Relaxed crystal structures

LiNb2O5 (Cmcm), relaxed in HSE06:
{"group": "Cmcm", "cell": {"a": 3.879, "b": 9.885, "c": 10.402}, "sites": [["Li", "4c", 0, 0.1742, 0.25], ["Nb", "8f", 0, 0.1378, 0.5744], ["O", "4c", 0, 0.7924, 0.25], ["O", "8f", 0, 0.0426, 0.1127], ["O", "8f", 0, 0.3129, 0.0526]]}

La2ReO5 (I4/m), relaxed in HSE06:
{"group": "I4/m", "cell": {"a": 8.921, "c": 6.014}, "sites": [["La", "8h", 0.1057, 0.3183, 0], ["Re", "4e", 0, 0, 0.3148], ["O", "4d", 0, 0.5, 0.25], ["O", "16i", 0.0944, 0.814, 0.2425]]}

La2ZrO5 (Pnma), relaxed in HSE06:
{"group": "Pnma", "cell": {"a": 7.757, "b": 3.891, "c": 16.489}, "sites": [["La", "4c", 0.1148, 0.25, 0.0834], ["La", "4c", 0.1338, 0.25, 0.7433], ["Zr", "4c", 0.123, 0.25, 0.4289], ["O", "4c", 0.2865, 0.25, 0.3323], ["O", "4c", 0.351, 0.25, 0.4984], ["O", "4c", 0.3936, 0.25, 0.674], ["O", "4c", 0.4068, 0.25, 0.9667], ["O", "4c", 0.4125, 0.25, 0.1518]]}

La2ZrO5 (Pnma), relaxed in HSE06:
{"group": "Pnma", "cell": {"a": 11.184, "b": 3.937, "c": 11.913}, "sites": [["La", "4c", 0.1125, 0.25, 0.223], ["La", "4c", 0.1321, 0.25, 0.5622], ["Zr", "4c", 0.177, 0.25, 0.8831], ["O", "4c", 0.4965, 0.25, 0.1021], ["O", "4c", 0.2304, 0.25, 0.0466], ["O", "4c", 0.2614, 0.25, 0.7332], ["O", "4c", 0.5098, 0.25, 0.6595], ["O", "4c", 0.262, 0.25, 0.3865]]}

Cu2MoO5 (C2/m), relaxed in HSE06:
{"group": "C2/m", "cell": {"a": 9.589, "b": 6.575, "c": 8.257, "beta": 122.13}, "sites": [["Cu", "4e", 0.25, 0.25, 0], ["Cu", "4i", 0.0594, 0, 0.1958], ["Mo", "4i", 0.4039, 0, 0.6876], ["O", "4i", 0.1554, 0, 0.0321], ["O", "4i", 0.26, 0, 0.4408], ["O", "4i", 0.3081, 0, 0.8137], ["O", "8j", 0.0305, 0.2797, 0.757]]}

GeO2 (P42/mnm), relaxed in HSE06:
{"group": "P4_2/mnm", "cell": {"a": 4.409, "c": 2.862}, "sites": [["Ge", "2a", 0, 0, 0], ["O", "4f", 0.3064, 0.3064, 0]]}

LiNb2O5 (C2/m), relaxed in HSE06:
{"group": "C2/m", "cell": {"a": 10.195, "b": 3.847, "c": 9.524, "beta": 94.24}, "sites": [["Nb", "4i", 0.1243, 0, 0.0489], ["Li", "4i", 0.7715, 0, 0.2714], ["Nb", "4i", 0.0673, 0, 0.3644], ["O", "4i", 0.6718, 0, 0.0379], ["O", "4i", 0.2165, 0, 0.2475], ["O", "4i", 0.5716, 0, 0.3457], ["O", "4i", 0.9633, 0, 0.1557], ["O", "4i", 0.8853, 0, 0.4414]]}
